Relaxed crystal structures

TiV7 (R-3m), relaxed in PBEsol:
{"group": "R-3m", "cell": {"a": 8.754, "c": 9.647}, "sites": [["Ti", "6c", 0, 0, 0.1328], ["V", "6c", 0, 0, 0.3839], ["V", "18h", 0.1651, 0.8349, 0.4567], ["V", "18h", 0.1656, 0.8344, 0.7067]]}
